Relaxed crystal structures

TaNbSe3 (P21/m), relaxed in r2SCAN:
{"group": "P2_1/m", "cell": {"a": 6.621, "b": 3.456, "c": 9.282, "beta": 104.37}, "sites": [["Ta", "2e", 0.1148, 0.25, 0.1347], ["Nb", "2e", 0.3257, 0.25, 0.5028], ["Se", "2e", 0.5225, 0.25, 0.2957], ["Se", "2e", 0.7311, 0.25, 0.0119], ["Se", "2e", 0.9653, 0.25, 0.6609]]}

TiTa3Nb2 (Cmmm), relaxed in r2SCAN:
{"group": "Cmmm", "cell": {"a": 4.635, "b": 13.994, "c": 3.312}, "sites": [["Ti", "2a", 0, 0, 0], ["Ta", "2c", 0.5, 0, 0.5], ["Ta", "4i", 0, 0.3336, 0], ["Nb", "4j", 0, 0.1662, 0.5]]}

Ti2Ta4Nb5 (P-1), relaxed in r2SCAN:
{"group": "P-1", "cell": {"a": 2.836, "b": 7.192, "c": 9.775, "alpha": 92.99, "beta": 95.62, "gamma": 97.42}, "sites": [["Ti", "2i", 0.3874, 0.2755, 0.8177], ["Ta", "2i", 0.1142, 0.8188, 0.4521], ["Ta", "2i", 0.1591, 0.6354, 0.9096], ["Nb", "1a", 0, 0, 0], ["Nb", "2i", 0.2821, 0.4543, 0.3642], ["Nb", "2i", 0.4326, 0.0907, 0.2717]]}

Ta6Nb3Ru (P21/m), relaxed in r2SCAN:
{"group": "P2_1/m", "cell": {"a": 8.026, "b": 4.63, "c": 9.774, "beta": 105.56}, "sites": [["Ta", "2e", 0.0501, 0.25, 0.3925], ["Ta", "2e", 0.1486, 0.25, 0.6994], ["Ta", "2e", 0.2413, 0.25, 0.0012], ["Ta", "2e", 0.4507, 0.25, 0.6012], ["Ta", "2e", 0.6543, 0.25, 0.195], ["Ta", "2e", 0.8547, 0.25, 0.808], ["Nb", "2e", 0.3512, 0.25, 0.2996], ["Nb", "2e", 0.546, 0.25, 0.8985], ["Nb", "2e", 0.7551, 0.25, 0.5023], ["Ru", "2e", 0.9508, 0.25, 0.0971]]}

Ta5Nb2W5 (C2/m), relaxed in r2SCAN:
{"group": "C2/m", "cell": {"a": 9.705, "b": 4.572, "c": 9.742, "beta": 109.64}, "sites": [["Ta", "2a", 0, 0, 0], ["Ta", "4i", 0.1647, 0, 0.5028], ["Ta", "4i", 0.2517, 0, 0.2501], ["Nb", "4i", 0.0815, 0, 0.7534], ["W", "2d", 0, 0.5, 0.5], ["W", "4i", 0.3319, 0, 0.9969], ["W", "4i", 0.4193, 0, 0.7525]]}

Ta4Nb4Ru (I4/mmm), relaxed in r2SCAN:
{"group": "I4/mmm", "cell": {"a": 9.813, "c": 3.249}, "sites": [["Ta", "8h", 0.3378, 0.3378, 0], ["Nb", "8i", 0.3323, 0, 0], ["Ru", "2a", 0, 0, 0]]}

Ta4Nb4Ru (C2/m), relaxed in r2SCAN:
{"group": "C2/m", "cell": {"a": 9.887, "b": 4.592, "c": 8.425, "beta": 125.13}, "sites": [["Ru", "2a", 0, 0, 0], ["Ta", "4i", 0.3382, 0, 0.7806], ["Ta", "4i", 0.0029, 0, 0.3288], ["Nb", "4i", 0.3255, 0, 0.1072], ["Nb", "4i", 0.337, 0, 0.4435]]}
